Relaxed structures: Sn3S4Te2

Biaxial strain was applied to Sn3S4Te2 in the (0001) plane. Positive strain is tensile. Indices refer to the conventional cell of the ordered crystal (P3m1). The atoms and the rest of the lattice relaxed, so that the only stress is the imposed one.

Sn3S4Te2 (P3m1), relaxed in SCAN+rVV10 (VASP):
{"group": "P3m1", "cell": {"a": 3.788, "c": 18.916}, "sites": [["S", "1b", "1/3", "2/3", 0.0852], ["S", "1c", "2/3", "1/3", 0.2399], ["S", "1c", "2/3", "1/3", 0.5847], ["S", "1c", "2/3", "1/3", 0.9344], ["Sn", "1a", 0, 0, 0.0102], ["Sn", "1a", 0, 0, 0.3154], ["Sn", "1a", 0, 0, 0.6611], ["Te", "1b", "1/3", "2/3", 0.4163], ["Te", "1b", "1/3", "2/3", 0.7616]]}

Sn3S4Te2 (P3m1), -1% biaxial strain in the (0001) plane, relaxed in r2SCAN+D3(BJ) (VASP):
{"group": "P3m1", "cell": {"a": 3.757, "c": 18.949}, "sites": [["S", "1b", "1/3", "2/3", 0.0846], ["S", "1c", "2/3", "1/3", 0.2394], ["S", "1c", "2/3", "1/3", 0.5859], ["S", "1c", "2/3", "1/3", 0.9334], ["Sn", "1a", 0, 0, 0.0094], ["Sn", "1a", 0, 0, 0.3152], ["Sn", "1a", 0, 0, 0.6623], ["Te", "1b", "1/3", "2/3", 0.416], ["Te", "1b", "1/3", "2/3", 0.7625]]}

Sn3S4Te2 (P3m1), -1% biaxial strain in the (0001) plane, relaxed in rev-vdW-DF2 (VASP):
{"group": "P3m1", "cell": {"a": 3.764, "c": 18.696}, "sites": [["S", "1b", "1/3", "2/3", 0.0876], ["S", "1c", "2/3", "1/3", 0.2367], ["S", "1c", "2/3", "1/3", 0.5811], ["S", "1c", "2/3", "1/3", 0.9305], ["Sn", "1a", 0, 0, 0.0096], ["Sn", "1a", 0, 0, 0.315], ["Sn", "1a", 0, 0, 0.6606], ["Te", "1b", "1/3", "2/3", 0.4214], ["Te", "1b", "1/3", "2/3", 0.7664]]}

Sn3S4Te2 (P3m1), -1% biaxial strain in the (0001) plane, relaxed in SCAN+rVV10 (VASP):
{"group": "P3m1", "cell": {"a": 3.75, "c": 19.029}, "sites": [["S", "1b", "1/3", "2/3", 0.0836], ["S", "1c", "2/3", "1/3", 0.2407], ["S", "1c", "2/3", "1/3", 0.5851], ["S", "1c", "2/3", "1/3", 0.9323], ["Sn", "1a", 0, 0, 0.0085], ["Sn", "1a", 0, 0, 0.3164], ["Sn", "1a", 0, 0, 0.6614], ["Te", "1b", "1/3", "2/3", 0.4179], ["Te", "1b", "1/3", "2/3", 0.7628]]}

Sn3S4Te2 (P3m1), +1% biaxial strain in the (0001) plane, relaxed in r2SCAN+D3(BJ) (VASP):
{"group": "P3m1", "cell": {"a": 3.833, "c": 18.555}, "sites": [["S", "1b", "1/3", "2/3", 0.0852], ["S", "1c", "2/3", "1/3", 0.2395], ["S", "1c", "2/3", "1/3", 0.5848], ["S", "1c", "2/3", "1/3", 0.9338], ["Sn", "1a", 0, 0, 0.0099], ["Sn", "1a", 0, 0, 0.3161], ["Sn", "1a", 0, 0, 0.662], ["Te", "1b", "1/3", "2/3", 0.4161], ["Te", "1b", "1/3", "2/3", 0.7615]]}

Sn3S4Te2 (P3m1), +1% biaxial strain in the (0001) plane, relaxed in rev-vdW-DF2 (VASP):
{"group": "P3m1", "cell": {"a": 3.841, "c": 18.371}, "sites": [["S", "1b", "1/3", "2/3", 0.0883], ["S", "1c", "2/3", "1/3", 0.2352], ["S", "1c", "2/3", "1/3", 0.5818], ["S", "1c", "2/3", "1/3", 0.9314], ["Sn", "1a", 0, 0, 0.0104], ["Sn", "1a", 0, 0, 0.3137], ["Sn", "1a", 0, 0, 0.6614], ["Te", "1b", "1/3", "2/3", 0.4196], ["Te", "1b", "1/3", "2/3", 0.7668]]}

Sn3S4Te2 (P3m1), +1% biaxial strain in the (0001) plane, relaxed in SCAN+rVV10 (VASP):
{"group": "P3m1", "cell": {"a": 3.826, "c": 18.682}, "sites": [["S", "1b", "1/3", "2/3", 0.0855], ["S", "1c", "2/3", "1/3", 0.2391], ["S", "1c", "2/3", "1/3", 0.5849], ["S", "1c", "2/3", "1/3", 0.9345], ["Sn", "1a", 0, 0, 0.0104], ["Sn", "1a", 0, 0, 0.3151], ["Sn", "1a", 0, 0, 0.6618], ["Te", "1b", "1/3", "2/3", 0.4157], ["Te", "1b", "1/3", "2/3", 0.7618]]}

Sn3S4Te2 (P3m1), +2% biaxial strain in the (0001) plane, relaxed in r2SCAN+D3(BJ) (VASP):
{"group": "P3m1", "cell": {"a": 3.871, "c": 18.335}, "sites": [["S", "1b", "1/3", "2/3", 0.0856], ["S", "1c", "2/3", "1/3", 0.2387], ["S", "1c", "2/3", "1/3", 0.5847], ["S", "1c", "2/3", "1/3", 0.9341], ["Sn", "1a", 0, 0, 0.0104], ["Sn", "1a", 0, 0, 0.3158], ["Sn", "1a", 0, 0, 0.6623], ["Te", "1b", "1/3", "2/3", 0.4156], ["Te", "1b", "1/3", "2/3", 0.7616]]}

Sn3S4Te2 (P3m1), +2% biaxial strain in the (0001) plane, relaxed in rev-vdW-DF2 (VASP):
{"group": "P3m1", "cell": {"a": 3.879, "c": 18.134}, "sites": [["S", "1b", "1/3", "2/3", 0.089], ["S", "1c", "2/3", "1/3", 0.2347], ["S", "1c", "2/3", "1/3", 0.5813], ["S", "1c", "2/3", "1/3", 0.9316], ["Sn", "1a", 0, 0, 0.0108], ["Sn", "1a", 0, 0, 0.3137], ["Sn", "1a", 0, 0, 0.6615], ["Te", "1b", "1/3", "2/3", 0.4195], ["Te", "1b", "1/3", "2/3", 0.7667]]}

Sn3S4Te2 (P3m1), +2% biaxial strain in the (0001) plane, relaxed in SCAN+rVV10 (VASP):
{"group": "P3m1", "cell": {"a": 3.864, "c": 18.481}, "sites": [["S", "1b", "1/3", "2/3", 0.0846], ["S", "1c", "2/3", "1/3", 0.2403], ["S", "1c", "2/3", "1/3", 0.5841], ["S", "1c", "2/3", "1/3", 0.9336], ["Sn", "1a", 0, 0, 0.0098], ["Sn", "1a", 0, 0, 0.317], ["Sn", "1a", 0, 0, 0.6613], ["Te", "1b", "1/3", "2/3", 0.4171], ["Te", "1b", "1/3", "2/3", 0.7609]]}

Sn3S4Te2 (P3m1), +2% biaxial strain in the (0001) plane, other dimensions held, relaxed in r2SCAN+D3(BJ) (VASP):
{"group": "P3m1", "cell": {"a": 3.871, "c": 18.757}, "sites": [["S", "1b", "1/3", "2/3", 0.0839], ["S", "1c", "2/3", "1/3", 0.2408], ["S", "1c", "2/3", "1/3", 0.5862], ["S", "1c", "2/3", "1/3", 0.9355], ["Sn", "1a", 0, 0, 0.0102], ["Sn", "1a", 0, 0, 0.3162], ["Sn", "1a", 0, 0, 0.662], ["Te", "1b", "1/3", "2/3", 0.4143], ["Te", "1b", "1/3", "2/3", 0.7596]]}

Sn3S4Te2 (P3m1), +2% biaxial strain in the (0001) plane, other dimensions held, relaxed in rev-vdW-DF2 (VASP):
{"group": "P3m1", "cell": {"a": 3.879, "c": 18.542}, "sites": [["S", "1b", "1/3", "2/3", 0.0874], ["S", "1c", "2/3", "1/3", 0.2362], ["S", "1c", "2/3", "1/3", 0.5835], ["S", "1c", "2/3", "1/3", 0.9332], ["Sn", "1a", 0, 0, 0.0108], ["Sn", "1a", 0, 0, 0.3135], ["Sn", "1a", 0, 0, 0.6617], ["Te", "1b", "1/3", "2/3", 0.4174], ["Te", "1b", "1/3", "2/3", 0.765]]}

Sn3S4Te2 (P3m1), +2% biaxial strain in the (0001) plane, other dimensions held, relaxed in SCAN+rVV10 (VASP):
{"group": "P3m1", "cell": {"a": 3.864, "c": 18.918}, "sites": [["S", "1b", "1/3", "2/3", 0.0826], ["S", "1c", "2/3", "1/3", 0.2409], ["S", "1c", "2/3", "1/3", 0.5873], ["S", "1c", "2/3", "1/3", 0.9348], ["Sn", "1a", 0, 0, 0.0094], ["Sn", "1a", 0, 0, 0.316], ["Sn", "1a", 0, 0, 0.6629], ["Te", "1b", "1/3", "2/3", 0.4144], ["Te", "1b", "1/3", "2/3", 0.7605]]}
